Relaxed structures from a DFT study of GaCl3 adsorbed on bare C54-TiSi2(001)

They can include metastable forms and reference structures, such as a clean host or a free molecule. Learned potentials proposed many of the starting structures, and made any amorphous part.

A slab (Cl3GaSi64Ti32), relaxed in r2SCAN+rVV10 with the first 48 atoms held:
100
Lattice="12.5473 0 0 -1.763 12.492 0 0 0 27" pbc="T T F"
Si 4.962 0.254 5
Ti 2.242 0.781 5
Si 12.07 1.307 5
Si 9.447 1.816 5
Ti 6.727 2.342 5
Si 4.008 2.869 5
Si 1.384 3.377 5
Ti 11.212 3.904 5
Si 8.493 4.43 5
Si 5.869 4.939 5
Ti 3.15 5.465 5
Si 0.43 5.992 5
Si 10.354 6.5 5
Ti 7.635 7.027 5
Si 4.915 7.553 5
Si 2.292 8.062 5
Ti -0.428 8.588 5
Si 9.4 9.115 5
Si 6.776 9.623 5
Ti 4.057 10.15 5
Si 1.337 10.676 5
Si -1.286 11.184 5
Ti 8.542 11.711 5
Si 5.822 12.238 5
Ti 0 0 7.127
Si 9.828 0.527 7.127
Si 7.204 1.035 7.127
Ti 4.485 1.562 7.127
Si 1.765 2.088 7.127
Si 11.689 2.596 7.127
Ti 8.97 3.123 7.127
Si 6.25 3.65 7.127
Si 3.627 4.158 7.127
Ti 0.907 4.684 7.127
Si 10.735 5.211 7.127
Si 8.112 5.719 7.127
Ti 5.392 6.246 7.127
Si 2.673 6.773 7.127
Si 0.049 7.281 7.127
Ti 9.877 7.808 7.127
Si 7.157 8.334 7.127
Si 4.534 8.842 7.127
Ti 1.815 9.369 7.127
Si -0.905 9.896 7.127
Si 9.019 10.404 7.127
Ti 6.299 10.931 7.127
Si 3.58 11.457 7.127
Si 0.956 11.965 7.127
Ti 10.766 1.559 9.243
Si 0.013 3.612 9.246
Ti 7.199 4.676 9.239
Si 8.969 6.747 9.244
Si 10.792 8.874 9.247
Ti 0.016 10.935 9.241
Ti 6.273 0.006 9.3
Si 3.58 0.499 9.251
Si 0.945 0.994 9.281
Si 8.019 2.12 9.281
Si 5.401 2.638 9.294
Ti 2.685 3.123 9.322
Si 9.911 4.107 9.283
Si 4.461 5.212 9.325
Si 1.822 5.764 9.273
Si 6.328 7.253 9.324
Ti 3.609 7.807 9.282
Si 0.887 8.369 9.329
Si 5.391 9.866 9.29
Si 2.753 10.381 9.266
Si 9.838 11.501 9.286
Si 7.204 12.006 9.25
Ti 11.661 6.245 9.354
Ti 8.096 9.367 9.351
Si 3.199 1.621 11.347
Si 2.137 4.588 11.341
Si 11.2 0.355 11.447
Ti 8.447 0.814 11.409
Si 5.758 1.426 11.381
Ti 0.514 2.298 11.384
Si 7.679 3.416 11.399
Si -0.421 4.684 11.36
Ti 9.483 5.426 11.374
Si 6.765 5.91 11.412
Si 4.076 6.524 11.447
Si 8.625 7.849 11.354
Si 11.167 7.778 11.355
Si 3.076 9.158 11.359
Ti 10.282 10.194 11.384
Si 7.582 10.9 11.354
Si 5.019 11.076 11.377
Ti 2.319 11.691 11.401
Si -0.423 12.159 11.434
Si 10.305 2.755 11.451
Si 0.443 9.768 11.461
Ti 4.919 3.938 11.594
Ti 1.32 7.06 11.571
Ti 5.887 8.563 11.563
Cl 4.656 3.884 13.9
Cl 1.106 6.999 13.875
Cl 6.1 8.612 13.872
Ga 4.014 6.659 14.108

A slab (Cl3GaSi64Ti32), relaxed in r2SCAN+rVV10 with the first 48 atoms held:
100
Lattice="12.5473 0 0 -1.763 12.492 0 0 0 27" pbc="T T F"
Si 4.962 0.254 5
Ti 2.242 0.781 5
Si 12.07 1.307 5
Si 9.447 1.816 5
Ti 6.727 2.342 5
Si 4.008 2.869 5
Si 1.384 3.377 5
Ti 11.212 3.904 5
Si 8.493 4.43 5
Si 5.869 4.939 5
Ti 3.15 5.465 5
Si 0.43 5.992 5
Si 10.354 6.5 5
Ti 7.635 7.027 5
Si 4.915 7.553 5
Si 2.292 8.062 5
Ti -0.428 8.588 5
Si 9.4 9.115 5
Si 6.776 9.623 5
Ti 4.057 10.15 5
Si 1.337 10.676 5
Si -1.286 11.184 5
Ti 8.542 11.711 5
Si 5.822 12.238 5
Ti 0 0 7.127
Si 9.828 0.527 7.127
Si 7.204 1.035 7.127
Ti 4.485 1.562 7.127
Si 1.765 2.088 7.127
Si 11.689 2.596 7.127
Ti 8.97 3.123 7.127
Si 6.25 3.65 7.127
Si 3.627 4.158 7.127
Ti 0.907 4.684 7.127
Si 10.735 5.211 7.127
Si 8.112 5.719 7.127
Ti 5.392 6.246 7.127
Si 2.673 6.773 7.127
Si 0.049 7.281 7.127
Ti 9.877 7.808 7.127
Si 7.157 8.334 7.127
Si 4.534 8.842 7.127
Ti 1.815 9.369 7.127
Si -0.905 9.896 7.127
Si 9.019 10.404 7.127
Ti 6.299 10.931 7.127
Si 3.58 11.457 7.127
Si 0.956 11.965 7.127
Ti 6.265 0.004 9.242
Ti 2.698 3.124 9.241
Ti -0.869 6.242 9.243
Si 3.541 0.577 9.293
Si 0.913 1.078 9.254
Ti 10.759 1.571 9.336
Si 8.056 2.065 9.255
Si 5.425 2.555 9.288
Si -0.041 3.695 9.289
Si 9.887 4.197 9.281
Ti 7.173 4.684 9.323
Si 4.49 5.182 9.255
Si 1.849 5.67 9.287
Si 8.944 6.754 9.306
Si 6.299 7.336 9.264
Ti 3.601 7.807 9.344
Si 0.917 8.307 9.26
Si 10.84 8.789 9.282
Ti 8.103 9.365 9.309
Si 5.368 9.935 9.326
Si 2.726 10.436 9.257
Ti 0.025 10.938 9.345
Si 9.881 11.442 9.262
Si 7.229 11.941 9.262
Si 6.635 6.171 11.319
Si 11.302 0.071 11.394
Ti 8.57 0.756 11.389
Si 5.841 1.215 11.442
Ti 0.381 2.392 11.4
Si 10.212 3.031 11.374
Si 7.661 3.175 11.363
Ti 4.991 3.859 11.391
Si 2.262 4.317 11.45
Si -0.405 5.027 11.425
Si 4.085 6.269 11.378
Ti 1.439 6.992 11.389
Si 11.208 7.469 11.425
Si 8.637 8.111 11.446
Si 3.083 9.321 11.369
Si 0.563 9.421 11.392
Ti 10.455 10.141 11.364
Si 7.537 10.736 11.353
Ti 2.208 11.761 11.397
Si -0.478 12.469 11.379
Si 3.107 1.937 11.459
Ti 5.767 8.609 11.53
Si 4.915 11.322 11.466
Ti 9.356 5.48 11.557
Ga 8.296 8.195 13.79
Cl 8.837 5.809 13.954
Cl 5.93 8.418 13.998
Cl 9.155 9.115 15.538

A slab (Cl3GaSi64Ti32), relaxed in r2SCAN+rVV10 with the first 48 atoms held:
100
Lattice="12.5473 0 0 -1.763 12.492 0 0 0 27" pbc="T T F"
Si 4.962 0.254 5
Ti 2.242 0.781 5
Si 12.07 1.307 5
Si 9.447 1.816 5
Ti 6.727 2.342 5
Si 4.008 2.869 5
Si 1.384 3.377 5
Ti 11.212 3.904 5
Si 8.493 4.43 5
Si 5.869 4.939 5
Ti 3.15 5.465 5
Si 0.43 5.992 5
Si 10.354 6.5 5
Ti 7.635 7.027 5
Si 4.915 7.553 5
Si 2.292 8.062 5
Ti -0.428 8.588 5
Si 9.4 9.115 5
Si 6.776 9.623 5
Ti 4.057 10.15 5
Si 1.337 10.676 5
Si -1.286 11.184 5
Ti 8.542 11.711 5
Si 5.822 12.238 5
Ti 0 0 7.127
Si 9.828 0.527 7.127
Si 7.204 1.035 7.127
Ti 4.485 1.562 7.127
Si 1.765 2.088 7.127
Si 11.689 2.596 7.127
Ti 8.97 3.123 7.127
Si 6.25 3.65 7.127
Si 3.627 4.158 7.127
Ti 0.907 4.684 7.127
Si 10.735 5.211 7.127
Si 8.112 5.719 7.127
Ti 5.392 6.246 7.127
Si 2.673 6.773 7.127
Si 0.049 7.281 7.127
Ti 9.877 7.808 7.127
Si 7.157 8.334 7.127
Si 4.534 8.842 7.127
Ti 1.815 9.369 7.127
Si -0.905 9.896 7.127
Si 9.019 10.404 7.127
Ti 6.299 10.931 7.127
Si 3.58 11.457 7.127
Si 0.956 11.965 7.127
Si 8.061 2.059 9.238
Ti 2.687 3.113 9.247
Ti -0.876 6.247 9.25
Ti 8.091 9.367 9.244
Ti 4.504 12.49 9.233
Si 3.539 0.562 9.284
Si 0.912 1.06 9.259
Ti 10.764 1.556 9.316
Si 5.417 2.567 9.323
Si -0.041 3.692 9.281
Si 9.871 4.199 9.281
Si 4.47 5.164 9.291
Si 1.856 5.673 9.284
Si 8.933 6.798 9.325
Si 6.315 7.311 9.277
Ti 3.61 7.803 9.325
Si 0.904 8.307 9.256
Si 10.82 8.796 9.288
Si 5.35 9.95 9.284
Si 2.725 10.434 9.256
Ti 0.023 10.931 9.339
Si 9.871 11.425 9.261
Si 7.243 11.925 9.292
Ti 7.172 4.703 9.398
Si 7.699 3.145 11.324
Si 11.254 0.065 11.378
Ti 8.576 0.75 11.398
Si 5.847 1.181 11.445
Si 3.138 1.849 11.416
Ti 0.38 2.38 11.392
Si 10.25 3.005 11.361
Si 2.231 4.37 11.412
Si -0.384 5.01 11.41
Si 4.152 6.346 11.379
Ti 1.435 6.994 11.394
Si 11.213 7.504 11.424
Si 8.498 8.149 11.444
Ti 5.771 8.658 11.39
Si 3.079 9.291 11.366
Si 0.548 9.424 11.373
Ti 10.388 10.107 11.398
Si 7.648 10.586 11.442
Si 4.949 11.298 11.434
Ti 2.201 11.74 11.397
Si -0.513 12.434 11.384
Si 6.703 6.232 11.537
Ti 4.947 3.823 11.552
Ti 9.442 5.476 11.556
Ga 6.845 5.773 13.845
Cl 5.442 3.834 13.967
Cl 9.166 5.227 14.005
Cl 6.391 6.91 15.618

A slab (Cl3GaSi64Ti32), relaxed in r2SCAN+rVV10 with the first 48 atoms held:
100
Lattice="12.5473 0 0 -1.763 12.492 0 0 0 27" pbc="T T F"
Si 4.962 0.254 5
Ti 2.242 0.781 5
Si 12.07 1.307 5
Si 9.447 1.816 5
Ti 6.727 2.342 5
Si 4.008 2.869 5
Si 1.384 3.377 5
Ti 11.212 3.904 5
Si 8.493 4.43 5
Si 5.869 4.939 5
Ti 3.15 5.465 5
Si 0.43 5.992 5
Si 10.354 6.5 5
Ti 7.635 7.027 5
Si 4.915 7.553 5
Si 2.292 8.062 5
Ti -0.428 8.588 5
Si 9.4 9.115 5
Si 6.776 9.623 5
Ti 4.057 10.15 5
Si 1.337 10.676 5
Si -1.286 11.184 5
Ti 8.542 11.711 5
Si 5.822 12.238 5
Ti 0 0 7.127
Si 9.828 0.527 7.127
Si 7.204 1.035 7.127
Ti 4.485 1.562 7.127
Si 1.765 2.088 7.127
Si 11.689 2.596 7.127
Ti 8.97 3.123 7.127
Si 6.25 3.65 7.127
Si 3.627 4.158 7.127
Ti 0.907 4.684 7.127
Si 10.735 5.211 7.127
Si 8.112 5.719 7.127
Ti 5.392 6.246 7.127
Si 2.673 6.773 7.127
Si 0.049 7.281 7.127
Ti 9.877 7.808 7.127
Si 7.157 8.334 7.127
Si 4.534 8.842 7.127
Ti 1.815 9.369 7.127
Si -0.905 9.896 7.127
Si 9.019 10.404 7.127
Ti 6.299 10.931 7.127
Si 3.58 11.457 7.127
Si 0.956 11.965 7.127
Si 8.141 1.971 9.194
Si 5.302 2.652 9.236
Ti 2.676 3.132 9.239
Si 4.49 5.212 9.244
Si 6.351 7.245 9.249
Ti 8.114 9.345 9.227
Si 5.378 9.898 9.247
Si 3.55 0.596 9.347
Si 0.899 1.077 9.263
Si -0.078 3.635 9.318
Si 9.946 4.208 9.278
Si 1.854 5.672 9.28
Ti 11.662 6.257 9.257
Si 8.959 6.788 9.323
Ti 3.609 7.815 9.307
Si 0.923 8.297 9.258
Si 10.833 8.814 9.278
Si 2.74 10.431 9.276
Ti 0.04 10.927 9.333
Si 9.887 11.442 9.259
Si 7.261 11.87 9.281
Ti 6.281 0.031 9.39
Ti 10.717 1.581 9.368
Ti 7.237 4.634 9.377
Si 6.802 2.484 11.131
Si 9.287 3.04 11.265
Si -0.267 5.065 11.332
Si 4.19 6.4 11.34
Si 11.285 0.076 11.352
Ti 8.552 0.596 11.413
Ti 4.794 3.937 11.411
Si 2.151 4.283 11.43
Si 6.704 6.108 11.366
Ti 1.518 6.989 11.384
Si 11.259 7.589 11.394
Si 8.552 8.177 11.44
Ti 5.848 8.548 11.352
Si 3.12 9.276 11.398
Si 0.571 9.392 11.393
Ti 10.421 10.141 11.388
Si 5.118 10.984 11.412
Ti 2.162 11.714 11.415
Si -0.476 12.453 11.353
Si 3.05 1.922 11.494
Ti 0.351 2.349 11.499
Si 7.711 10.519 11.452
Ti 9.52 5.613 11.577
Si 5.997 0.509 12.184
Ga 11.59 4.916 13.588
Cl 12.085 2.629 13.854
Cl 9.364 5.304 14.051
Cl 0.236 5.958 15.059

A slab (Cl3GaSi64Ti32), relaxed in r2SCAN+rVV10 with the first 48 atoms held:
100
Lattice="12.5473 0 0 -1.763 12.492 0 0 0 27" pbc="T T F"
Si 4.962 0.254 5
Ti 2.242 0.781 5
Si 12.07 1.307 5
Si 9.447 1.816 5
Ti 6.727 2.342 5
Si 4.008 2.869 5
Si 1.384 3.377 5
Ti 11.212 3.904 5
Si 8.493 4.43 5
Si 5.869 4.939 5
Ti 3.15 5.465 5
Si 0.43 5.992 5
Si 10.354 6.5 5
Ti 7.635 7.027 5
Si 4.915 7.553 5
Si 2.292 8.062 5
Ti -0.428 8.588 5
Si 9.4 9.115 5
Si 6.776 9.623 5
Ti 4.057 10.15 5
Si 1.337 10.676 5
Si -1.286 11.184 5
Ti 8.542 11.711 5
Si 5.822 12.238 5
Ti 0 0 7.127
Si 9.828 0.527 7.127
Si 7.204 1.035 7.127
Ti 4.485 1.562 7.127
Si 1.765 2.088 7.127
Si 11.689 2.596 7.127
Ti 8.97 3.123 7.127
Si 6.25 3.65 7.127
Si 3.627 4.158 7.127
Ti 0.907 4.684 7.127
Si 10.735 5.211 7.127
Si 8.112 5.719 7.127
Ti 5.392 6.246 7.127
Si 2.673 6.773 7.127
Si 0.049 7.281 7.127
Ti 9.877 7.808 7.127
Si 7.157 8.334 7.127
Si 4.534 8.842 7.127
Ti 1.815 9.369 7.127
Si -0.905 9.896 7.127
Si 9.019 10.404 7.127
Ti 6.299 10.931 7.127
Si 3.58 11.457 7.127
Si 0.956 11.965 7.127
Si 8.061 2.059 9.238
Ti 2.686 3.114 9.247
Ti -0.876 6.247 9.249
Ti 8.091 9.366 9.244
Ti 4.503 12.491 9.232
Si 3.539 0.563 9.284
Si 0.911 1.061 9.259
Ti 10.764 1.556 9.317
Si 5.417 2.568 9.323
Si -0.041 3.693 9.281
Si 9.871 4.199 9.281
Si 4.47 5.163 9.29
Si 1.856 5.673 9.284
Si 8.933 6.799 9.325
Si 6.315 7.311 9.277
Ti 3.61 7.804 9.324
Si 0.904 8.306 9.255
Si 10.82 8.796 9.289
Si 5.35 9.95 9.284
Si 2.724 10.434 9.256
Ti 0.023 10.931 9.34
Si 9.872 11.424 9.261
Si 7.242 11.924 9.292
Ti 7.172 4.703 9.398
Si 7.699 3.145 11.324
Si 11.255 0.063 11.378
Ti 8.576 0.75 11.398
Si 5.847 1.181 11.445
Si 3.137 1.85 11.416
Ti 0.378 2.38 11.392
Si 10.25 3.006 11.36
Si 2.23 4.369 11.412
Si -0.385 5.015 11.412
Si 4.152 6.346 11.377
Ti 1.436 6.995 11.394
Si 11.217 7.5 11.426
Si 8.499 8.149 11.444
Ti 5.77 8.658 11.391
Si 3.078 9.293 11.366
Si 0.548 9.423 11.373
Ti 10.388 10.106 11.398
Si 7.647 10.586 11.441
Si 4.949 11.297 11.433
Ti 2.2 11.74 11.396
Si -0.514 12.435 11.384
Si 6.705 6.232 11.536
Ti 4.947 3.824 11.551
Ti 9.442 5.476 11.556
Ga 6.846 5.776 13.844
Cl 5.443 3.838 13.966
Cl 9.165 5.223 14.006
Cl 6.387 6.926 15.607

A slab (Cl3GaSi64Ti32), relaxed in r2SCAN+rVV10 with the first 48 atoms held:
100
Lattice="12.5473 0 0 -1.763 12.492 0 0 0 27" pbc="T T F"
Si 4.962 0.254 5
Ti 2.242 0.781 5
Si 12.07 1.307 5
Si 9.447 1.816 5
Ti 6.727 2.342 5
Si 4.008 2.869 5
Si 1.384 3.377 5
Ti 11.212 3.904 5
Si 8.493 4.43 5
Si 5.869 4.939 5
Ti 3.15 5.465 5
Si 0.43 5.992 5
Si 10.354 6.5 5
Ti 7.635 7.027 5
Si 4.915 7.553 5
Si 2.292 8.062 5
Ti -0.428 8.588 5
Si 9.4 9.115 5
Si 6.776 9.623 5
Ti 4.057 10.15 5
Si 1.337 10.676 5
Si -1.286 11.184 5
Ti 8.542 11.711 5
Si 5.822 12.238 5
Ti 0 0 7.127
Si 9.828 0.527 7.127
Si 7.204 1.035 7.127
Ti 4.485 1.562 7.127
Si 1.765 2.088 7.127
Si 11.689 2.596 7.127
Ti 8.97 3.123 7.127
Si 6.25 3.65 7.127
Si 3.627 4.158 7.127
Ti 0.907 4.684 7.127
Si 10.735 5.211 7.127
Si 8.112 5.719 7.127
Ti 5.392 6.246 7.127
Si 2.673 6.773 7.127
Si 0.049 7.281 7.127
Ti 9.877 7.808 7.127
Si 7.157 8.334 7.127
Si 4.534 8.842 7.127
Ti 1.815 9.369 7.127
Si -0.905 9.896 7.127
Si 9.019 10.404 7.127
Ti 6.299 10.931 7.127
Si 3.58 11.457 7.127
Si 0.956 11.965 7.127
Ti 6.265 0.001 9.234
Si 8.058 2.059 9.238
Ti 2.692 3.109 9.242
Ti 8.085 9.373 9.242
Si 3.539 0.562 9.287
Si 0.92 1.054 9.256
Ti 10.761 1.557 9.309
Si 5.42 2.569 9.324
Si -0.035 3.668 9.266
Si 9.875 4.189 9.282
Si 4.473 5.163 9.293
Si 1.855 5.665 9.284
Ti -0.875 6.246 9.281
Si 8.933 6.806 9.321
Si 6.309 7.315 9.277
Ti 3.603 7.803 9.326
Si 0.9 8.315 9.259
Si 10.814 8.818 9.274
Si 5.349 9.951 9.285
Si 2.724 10.435 9.257
Ti 0.024 10.93 9.334
Si 9.862 11.433 9.259
Si 7.241 11.929 9.293
Ti 7.178 4.706 9.4
Si 7.699 3.148 11.324
Si 11.253 0.091 11.371
Ti 8.575 0.755 11.402
Si 5.846 1.187 11.445
Si 3.127 1.862 11.423
Ti 0.393 2.357 11.396
Si 10.257 3 11.364
Si 2.255 4.35 11.42
Si -0.339 4.911 11.376
Si 4.143 6.35 11.383
Ti 1.423 6.987 11.382
Si 11.153 7.594 11.393
Si 8.483 8.156 11.44
Ti 5.773 8.66 11.393
Si 3.082 9.292 11.368
Si 0.547 9.429 11.384
Ti 10.373 10.128 11.399
Si 7.644 10.588 11.441
Si 4.956 11.301 11.434
Ti 2.207 11.742 11.4
Si -0.508 12.41 11.374
Ti 9.445 5.479 11.541
Si 6.693 6.227 11.535
Ti 4.947 3.824 11.557
Ga 6.859 5.778 13.844
Cl 5.452 3.835 13.971
Cl 9.201 5.254 13.986
Cl 6.428 6.917 15.62

A slab (Cl3GaSi64Ti32), relaxed in rev-vdW-DF2 with the first 48 atoms held:
100
Lattice="12.6175 0 0 -1.7729 12.5619 0 0 0 27.1512" pbc="T T F"
Si 4.99 0.255 5.028
Ti 2.255 0.785 5.028
Si 12.138 1.314 5.028
Si 9.5 1.826 5.028
Ti 6.765 2.355 5.028
Si 4.03 2.885 5.028
Si 1.392 3.396 5.028
Ti 11.275 3.926 5.028
Si 8.541 4.455 5.028
Si 5.902 4.967 5.028
Ti 3.168 5.496 5.028
Si 0.432 6.026 5.028
Si 10.412 6.536 5.028
Ti 7.678 7.066 5.028
Si 4.942 7.595 5.028
Si 2.305 8.107 5.028
Ti -0.43 8.636 5.028
Si 9.453 9.166 5.028
Si 6.814 9.677 5.028
Ti 4.08 10.207 5.028
Si 1.344 10.736 5.028
Si -1.293 11.247 5.028
Ti 8.59 11.777 5.028
Si 5.855 12.306 5.028
Ti 0 0 7.167
Si 9.883 0.53 7.167
Si 7.244 1.041 7.167
Ti 4.51 1.571 7.167
Si 1.775 2.1 7.167
Si 11.755 2.611 7.167
Ti 9.02 3.141 7.167
Si 6.285 3.67 7.167
Si 3.647 4.181 7.167
Ti 0.912 4.71 7.167
Si 10.795 5.24 7.167
Si 8.157 5.751 7.167
Ti 5.422 6.281 7.167
Si 2.688 6.811 7.167
Si 0.049 7.322 7.167
Ti 9.932 7.852 7.167
Si 7.197 8.381 7.167
Si 4.559 8.892 7.167
Ti 1.825 9.421 7.167
Si -0.91 9.951 7.167
Si 9.069 10.462 7.167
Ti 6.334 10.992 7.167
Si 3.6 11.521 7.167
Si 0.961 12.032 7.167
Ti 6.301 0.008 9.297
Si 3.57 0.571 9.343
Si 0.924 1.065 9.309
Si 8.106 2.087 9.307
Si 5.45 2.575 9.338
Ti 2.72 3.136 9.296
Si -0.025 3.683 9.324
Si 9.943 4.201 9.341
Si 4.522 5.22 9.306
Si 1.851 5.699 9.332
Ti -0.872 6.276 9.329
Si 9.013 6.785 9.338
Si 6.323 7.374 9.321
Si 0.916 8.37 9.313
Si 10.876 8.863 9.318
Si 2.737 10.493 9.309
Si 9.931 11.519 9.312
Si 7.254 12.014 9.316
Ti 10.817 1.576 9.366
Ti 7.217 4.713 9.371
Ti 3.61 7.853 9.388
Ti 8.143 9.42 9.366
Si 5.399 9.989 9.373
Ti 0.025 10.996 9.379
Ti 8.6 0.773 11.446
Si 7.714 3.225 11.429
Ti 5.017 3.9 11.445
Si -0.348 4.934 11.45
Si 6.681 6.193 11.398
Si 4.1 6.338 11.437
Ti 1.42 7.032 11.427
Si 11.221 7.631 11.447
Si 3.095 9.354 11.435
Ti 10.452 10.209 11.421
Si 7.596 10.814 11.428
Si -0.478 12.473 11.441
Si 11.346 0.12 11.452
Si 5.846 1.241 11.502
Si 3.156 1.936 11.524
Ti 0.415 2.372 11.459
Si 10.298 3.005 11.453
Si 2.279 4.352 11.516
Si 8.64 8.101 11.492
Si 0.541 9.504 11.461
Si 4.955 11.365 11.523
Ti 2.232 11.818 11.456
Ti 9.442 5.518 11.593
Ti 5.799 8.659 11.582
Cl 9.064 5.824 13.943
Ga 8.412 8.402 13.897
Cl 5.916 8.551 14.008
Cl 9.14 9.216 15.789

A slab (Cl3GaSi64Ti32), relaxed in vdW-DF2 with the first 48 atoms held:
100
Lattice="12.8861 0 0 -1.8106 12.8293 0 0 0 27.729" pbc="T T F"
Si 5.096 0.261 5.135
Ti 2.303 0.802 5.135
Si 12.396 1.342 5.135
Si 9.702 1.865 5.135
Ti 6.909 2.405 5.135
Si 4.116 2.946 5.135
Si 1.421 3.468 5.135
Ti 11.515 4.009 5.135
Si 8.722 4.55 5.135
Si 6.028 5.072 5.135
Ti 3.235 5.613 5.135
Si 0.442 6.154 5.135
Si 10.634 6.676 5.135
Ti 7.841 7.217 5.135
Si 5.048 7.757 5.135
Si 2.354 8.28 5.135
Ti -0.44 8.82 5.135
Si 9.654 9.361 5.135
Si 6.959 9.883 5.135
Ti 4.166 10.424 5.135
Si 1.373 10.964 5.135
Si -1.321 11.486 5.135
Ti 8.773 12.027 5.135
Si 5.979 12.568 5.135
Ti 0 0 7.319
Si 10.093 0.541 7.319
Si 7.399 1.063 7.319
Ti 4.606 1.604 7.319
Si 1.813 2.144 7.319
Si 12.005 2.666 7.319
Ti 9.212 3.207 7.319
Si 6.419 3.749 7.319
Si 3.725 4.27 7.319
Ti 0.931 4.811 7.319
Si 11.025 5.352 7.319
Si 8.331 5.873 7.319
Ti 5.538 6.415 7.319
Si 2.745 6.956 7.319
Si 0.05 7.478 7.319
Ti 10.144 8.019 7.319
Si 7.35 8.559 7.319
Si 4.656 9.081 7.319
Ti 1.864 9.622 7.319
Si -0.929 10.163 7.319
Si 9.262 10.685 7.319
Ti 6.469 11.226 7.319
Si 3.677 11.766 7.319
Si 0.982 12.288 7.319
Ti 11.977 6.4 9.45
Si 7.385 12.345 9.439
Si 0.995 1.08 9.539
Si 8.289 2.213 9.483
Si 5.552 2.614 9.47
Si 10.164 4.265 9.532
Ti 7.364 4.827 9.514
Si 4.698 5.31 9.459
Si 1.766 5.909 9.453
Si 9.184 6.966 9.546
Ti 3.696 7.997 9.528
Si 0.901 8.626 9.47
Si 5.466 10.103 9.482
Si 2.875 10.642 9.524
Si 10.223 11.653 9.474
Si 3.627 0.572 9.562
Ti 11.069 1.537 9.585
Ti 2.774 3.213 9.623
Si -0.006 3.82 9.582
Si 6.44 7.474 9.558
Si 11.076 9.029 9.553
Ti 8.293 9.672 9.573
Ti 0.012 11.255 9.57
Ti 4.689 12.767 9.598
Si 3.279 5.779 11.356
Si 6.503 11.15 11.472
Si 8.972 12.173 11.506
Ti 8.709 0.905 11.625
Si 10.609 3.082 11.642
Si 7.985 3.407 11.606
Ti 5.158 3.972 11.611
Ti 1.234 7.278 11.59
Si 11.435 7.638 11.638
Si 3.132 9.4 11.649
Si 0.673 9.833 11.641
Ti 2.434 11.976 11.649
Si -1.29 12.749 11.633
Si 6.026 1.539 11.672
Ti 0.504 2.518 11.697
Si -0.448 5.123 11.731
Si 6.668 6.231 11.653
Si 8.713 8.175 11.654
Si 3.466 1.641 11.834
Ti 9.64 5.619 11.829
Ti 5.867 8.736 11.824
Ti 10.734 10.272 11.87
Si 2.658 3.706 12.549
Si 4.814 12.352 12.716
Cl 9.458 5.504 14.216
Cl 5.616 8.681 14.176
Cl 10.761 10.285 14.243
Ga 8.604 8.266 14.642

A slab (Cl3GaSi64Ti32), relaxed in optB88-vdW with the first 48 atoms held:
100
Lattice="12.6778 0 0 -1.7814 12.6219 0 0 0 27.2808" pbc="T T F"
Si 5.014 0.257 5.052
Ti 2.265 0.789 5.052
Si 12.195 1.321 5.052
Si 9.545 1.835 5.052
Ti 6.797 2.366 5.052
Si 4.05 2.899 5.052
Si 1.398 3.412 5.052
Ti 11.329 3.945 5.052
Si 8.581 4.476 5.052
Si 5.93 4.99 5.052
Ti 3.183 5.522 5.052
Si 0.434 6.054 5.052
Si 10.462 6.568 5.052
Ti 7.714 7.1 5.052
Si 4.966 7.632 5.052
Si 2.316 8.146 5.052
Ti -0.433 8.677 5.052
Si 9.498 9.21 5.052
Si 6.847 9.723 5.052
Ti 4.099 10.256 5.052
Si 1.351 10.787 5.052
Si -1.299 11.3 5.052
Ti 8.631 11.833 5.052
Si 5.883 12.365 5.052
Ti 0 0 7.201
Si 9.93 0.532 7.201
Si 7.279 1.046 7.201
Ti 4.532 1.578 7.201
Si 1.783 2.11 7.201
Si 11.811 2.623 7.201
Ti 9.063 3.156 7.201
Si 6.315 3.688 7.201
Si 3.665 4.201 7.201
Ti 0.916 4.733 7.201
Si 10.847 5.265 7.201
Si 8.196 5.779 7.201
Ti 5.448 6.311 7.201
Si 2.701 6.843 7.201
Si 0.049 7.357 7.201
Ti 9.98 7.889 7.201
Si 7.231 8.421 7.201
Si 4.581 8.934 7.201
Ti 1.834 9.466 7.201
Si -0.914 9.999 7.201
Si 9.113 10.512 7.201
Ti 6.364 11.045 7.201
Si 3.617 11.576 7.201
Si 0.966 12.089 7.201
Ti 6.33 0.009 9.329
Si 0.931 1.065 9.345
Si 8.149 2.097 9.346
Ti 2.734 3.15 9.33
Si 4.549 5.241 9.348
Si 10.926 8.906 9.348
Si 2.744 10.547 9.349
Si 9.979 11.575 9.347
Si 3.587 0.583 9.387
Ti 10.869 1.584 9.419
Si 5.476 2.577 9.384
Si -0.023 3.697 9.356
Si 9.988 4.225 9.381
Ti 7.253 4.738 9.419
Si 1.861 5.717 9.366
Ti -0.873 6.302 9.387
Si 9.053 6.822 9.375
Si 6.345 7.412 9.361
Ti 3.624 7.891 9.44
Si 0.927 8.411 9.354
Ti 8.179 9.467 9.408
Si 5.423 10.046 9.418
Ti 0.026 11.045 9.428
Si 7.288 12.067 9.356
Si 6.706 6.242 11.443
Ti 1.447 7.057 11.45
Ti 10.512 10.26 11.444
Si 11.414 0.094 11.497
Ti 8.652 0.777 11.478
Ti 0.405 2.371 11.486
Si 10.326 3.051 11.499
Si 7.739 3.218 11.477
Ti 5.047 3.911 11.482
Si -0.299 4.919 11.489
Si 4.133 6.349 11.487
Si 11.245 7.702 11.48
Si 8.687 8.148 11.549
Si 3.11 9.428 11.487
Si 0.559 9.52 11.518
Si 7.624 10.867 11.473
Ti 2.238 11.885 11.489
Si -0.481 12.545 11.487
Si 5.899 1.214 11.57
Si 3.143 1.993 11.6
Si 2.301 4.349 11.585
Ti 9.47 5.552 11.628
Ti 5.818 8.704 11.622
Si 4.973 11.456 11.587
Cl 9.135 5.821 13.986
Ga 8.448 8.437 13.962
Cl 5.927 8.608 14.051
Cl 9.161 9.24 15.871
